Relaxed surfaces of LiNi2Be (Fm-3m)

Miller indices refer to the conventional cell with roughly a = 5.3 Å. A slab's termination, or an adsorbate's site, needn't be the most stable one. Unless it was free, the lattice is the bulk crystal's, which may come from another functional.

A (110) slab (7 Be, 7 Li and 14 Ni atoms), relaxed in PBEsol:
28
Lattice="3.7415 0 0 0 5.2913 0 0 0 25.2846" pbc="T T F"
Li 0 0 6.208
Be 0 2.646 7.127
Ni 1.871 1.354 7.197
Ni 1.871 3.937 7.197
Ni 0 1.248 8.808
Ni 0 4.043 8.808
Be 1.871 0 8.969
Li 1.871 2.646 9.005
Be 0 2.646 10.714
Li 0 0 10.759
Ni 1.871 1.313 10.797
Ni 1.871 3.978 10.797
Be 1.871 0 12.642
Ni 0 1.329 12.642
Li 1.871 2.646 12.642
Ni 0 3.962 12.642
Li 0 0 14.526
Ni 1.871 1.313 14.488
Ni 1.871 3.978 14.488
Be 0 2.646 14.571
Be 1.871 0 16.316
Li 1.871 2.646 16.28
Ni 0 1.248 16.477
Ni 0 4.043 16.477
Ni 1.871 1.354 18.088
Ni 1.871 3.937 18.088
Be 0 2.646 18.158
Li 0 0 19.077

A (311) slab (14 Be, 14 Li and 28 Ni atoms), relaxed in PBEsol:
56
Lattice="6.4805 0 0 2.1602 7.1645 0 0 0 25.2278" pbc="T T F"
Li 2.326 7.13 6.578
Li 5.184 3.455 7.068
Ni 4.42 0.938 7.835
Ni 1.45 3.504 7.852
Li 5.281 6.114 7.878
Be 2.141 1.322 7.951
Be 3.065 4.949 8.049
Ni 7.561 5.774 8.244
Ni 6.481 1.783 8.266
Ni 3.448 2.883 8.773
Ni 3.254 6.856 9.015
Be 6.493 3.95 9.369
Be 5.469 0.294 9.587
Ni 4.465 4.712 9.734
Ni 3.254 0.761 9.818
Li 1.245 1.86 10.109
Li 2.171 4.966 10.115
Ni 5.347 2.337 10.43
Ni 6.503 5.831 10.588
Be 3.283 2.912 11.058
Be 4.325 6.488 11.073
Ni 2.24 7.158 11.391
Ni 7.503 3.597 11.501
Li 4.366 0.679 11.791
Li 5.353 4.225 11.795
Ni 2.16 1.302 12.184
Ni 3.203 4.879 12.206
Be 6.481 1.954 12.614
Be 7.561 5.536 12.614
Ni 4.321 2.606 13.044
Ni 5.437 6.193 13.022
Li 2.114 3.229 13.436
Li 3.288 6.847 13.433
Ni 5.458 0.311 13.727
Ni 6.401 3.914 13.837
Be 3.198 0.996 14.17
Be 4.315 4.584 14.155
Ni 2.138 5.241 14.64
Ni 1.134 1.571 14.798
Li 5.235 2.048 15.119
Li 6.47 6.106 15.112
Ni 3.226 3.147 15.41
Ni 4.176 6.361 15.494
Be 7.492 3.614 15.641
Be 2.147 7.123 15.859
Ni 5.387 4.216 16.212
Ni 3.033 1.025 16.455
Ni 6.48 2.125 16.962
Ni 7.56 5.298 16.984
Be 5.576 6.124 17.178
Be 4.339 2.585 17.277
Ni 5.031 0.404 17.376
Ni 2.061 2.97 17.393
Li 3.36 4.958 17.35
Li 1.297 0.453 18.159
Li 6.315 3.942 18.65

A (111) slab (5 Be, 5 Li and 10 Ni atoms), relaxed in PBEsol with the first 8 atoms held:
20
Lattice="3.7415 0 0 -1.8708 3.2403 0 0 0 28.571" pbc="T T F"
Ni 0 0 11.612
Li 0 2.16 12.376
Ni 1.871 1.08 13.14
Be 0 0 13.904
Ni 0 2.16 14.667
Li 1.871 1.08 15.431
Ni 0 0 16.195
Be 0 2.16 16.959
Ni 0 0 7.137
Be 0 2.16 7.872
Ni 1.871 1.08 8.443
Li 0 0 9.327
Ni 0 2.16 10.11
Be 1.871 1.08 10.816
Ni 1.871 1.08 17.728
Li 0 0 18.426
Ni 0 2.16 19.361
Be 1.871 1.08 20.017
Ni 0 0 20.605
Li 0 2.16 21.924

A (331) slab (18 Be, 18 Li and 36 Ni atoms), relaxed in PBEsol:
72
Lattice="3.7415 0 0 0 16.309 0 0 0 24.9853" pbc="T T F"
Li 0 0.125 6.696
Li 0 10.889 7.309
Li 1.871 2.867 7.436
Ni 0 6.835 7.504
Ni 1.871 14.873 7.537
Be 1.871 5.62 7.801
Be 0 13.701 7.767
Ni 0 4.355 8.121
Ni 1.871 12.419 8.131
Ni 0 1.779 8.651
Ni 1.871 9.904 8.652
Be 1.871 0.445 8.807
Be 0 8.598 8.891
Ni 0 15.535 9.041
Ni 1.871 7.41 9.055
Li 0 6.058 9.553
Li 1.871 14.162 9.584
Ni 1.871 4.621 9.72
Ni 0 12.766 9.712
Be 0 3.446 10.144
Ni 1.871 2.179 10.249
Be 1.871 11.58 10.158
Ni 0 10.341 10.258
Li 0 0.872 10.688
Li 1.871 9.039 10.696
Ni 0 7.759 10.999
Ni 1.871 15.916 10.968
Be 1.871 6.434 11.204
Be 0 14.585 11.214
Ni 0 5.148 11.617
Ni 1.871 13.297 11.637
Li 1.871 3.834 11.875
Li 0 11.998 11.868
Ni 0 2.577 12.21
Ni 1.871 10.736 12.217
Be 1.871 1.288 12.493
Be 0 9.442 12.493
Ni 1.871 8.148 12.768
Ni 0 16.307 12.775
Li 0 6.887 13.118
Li 1.871 15.05 13.11
Ni 1.871 5.588 13.348
Ni 0 13.736 13.368
Be 0 4.299 13.771
Be 1.871 12.45 13.781
Ni 1.871 2.968 14.017
Ni 0 11.125 13.986
Li 0 1.703 14.297
Li 1.871 9.845 14.289
Ni 1.871 0.396 14.737
Ni 0 8.543 14.728
Be 1.871 7.304 14.827
Be 0 15.439 14.841
Ni 0 6.118 15.273
Ni 1.871 14.263 15.265
Li 1.871 4.722 15.402
Li 0 12.826 15.432
Ni 0 3.35 15.944
Ni 1.871 11.474 15.93
Be 0 10.286 16.094
Be 1.871 2.13 16.178
Ni 0 0.796 16.334
Ni 1.871 8.98 16.333
Ni 1.871 6.465 16.854
Ni 0 14.529 16.865
Be 0 5.183 17.218
Be 1.871 13.264 17.184
Ni 1.871 4.011 17.448
Ni 0 12.049 17.482
Li 1.871 16.017 17.549
Li 0 7.995 17.676
Li 0 2.45 18.289

A (100) slab (6 Be, 6 Li and 12 Ni atoms), relaxed in PBEsol with the first 8 atoms held:
24
Lattice="3.7415 0 0 0 3.7415 0 0 0 28.6112" pbc="T T F"
Li 0 0 12.321
Be 1.871 1.871 12.321
Ni 1.871 0 13.644
Ni 0 1.871 13.644
Be 0 0 14.967
Li 1.871 1.871 14.967
Ni 1.871 0 16.29
Ni 0 1.871 16.29
Li 0 0 6.618
Be 1.871 1.871 7.306
Ni 1.871 0 8.324
Ni 0 1.871 8.324
Be 0 0 9.656
Li 1.871 1.871 9.704
Ni 1.871 0 11.002
Ni 0 1.871 11.002
Li 0 0 17.601
Be 1.871 1.871 17.603
Ni 1.871 0 18.916
Ni 0 1.871 18.916
Be 0 0 20.244
Li 1.871 1.871 20.234
Ni 1.871 0 21.501
Ni 0 1.871 21.501

A (210) slab (18 Be, 18 Li and 36 Ni atoms), relaxed in PBEsol:
72
Lattice="5.2913 0 0 0 11.8318 0 0 0 24.7086" pbc="T T F"
Li 0 0.188 6.598
Li 0 7.826 7.113
Be 2.646 11.524 7.355
Li 2.646 2.294 7.464
Ni 1.339 4.34 7.845
Ni 3.953 4.34 7.845
Ni 1.219 10.036 7.824
Ni 4.072 10.036 7.824
Be 0 2.497 8.242
Be 2.646 8.321 8.246
Ni 1.291 0.648 8.716
Ni 4 0.648 8.716
Ni 1.354 6.573 8.803
Ni 3.937 6.573 8.803
Be 2.646 4.843 9.518
Be 0 10.747 9.5
Li 2.646 10.659 9.5
Li 0 4.783 9.553
Ni 1.401 2.934 9.852
Ni 3.89 2.934 9.852
Ni 1.242 8.808 9.883
Ni 4.05 8.808 9.883
Be 2.646 1.169 10.541
Li 0 1.235 10.559
Be 0 7.058 10.593
Li 2.646 7.123 10.589
Ni 1.315 11.279 11.224
Ni 3.977 11.279 11.224
Ni 1.34 5.343 11.27
Ni 3.951 5.343 11.27
Be 2.646 9.428 11.643
Be 0 3.512 11.674
Li 2.646 3.515 11.698
Li 0 9.449 11.685
Ni 1.33 1.775 12.354
Ni 3.962 1.775 12.354
Ni 1.315 7.691 12.354
Ni 3.977 7.691 12.354
Be 0 0.038 13.035
Li 2.646 0.035 13.011
Li 0 5.932 13.023
Be 2.646 5.953 13.066
Ni 1.34 10.039 13.439
Ni 3.951 10.039 13.439
Ni 1.315 4.103 13.484
Ni 3.977 4.103 13.484
Li 0 2.315 14.149
Be 0 8.323 14.115
Li 2.646 8.258 14.12
Be 2.646 2.38 14.168
Ni 1.242 6.574 14.826
Ni 4.05 6.574 14.826
Ni 1.401 0.616 14.856
Ni 3.89 0.616 14.856
Be 0 4.635 15.209
Li 2.646 4.722 15.209
Be 2.646 10.539 15.191
Li 0 10.598 15.156
Ni 1.354 8.808 15.906
Ni 3.937 8.808 15.906
Ni 1.291 2.902 15.993
Ni 4 2.902 15.993
Be 0 1.053 16.466
Be 2.646 7.061 16.463
Ni 1.219 5.346 16.885
Ni 4.072 5.346 16.885
Ni 1.339 11.042 16.863
Ni 3.953 11.042 16.863
Li 2.646 1.256 17.245
Be 2.646 3.857 17.354
Li 0 7.556 17.595
Li 0 3.361 18.111
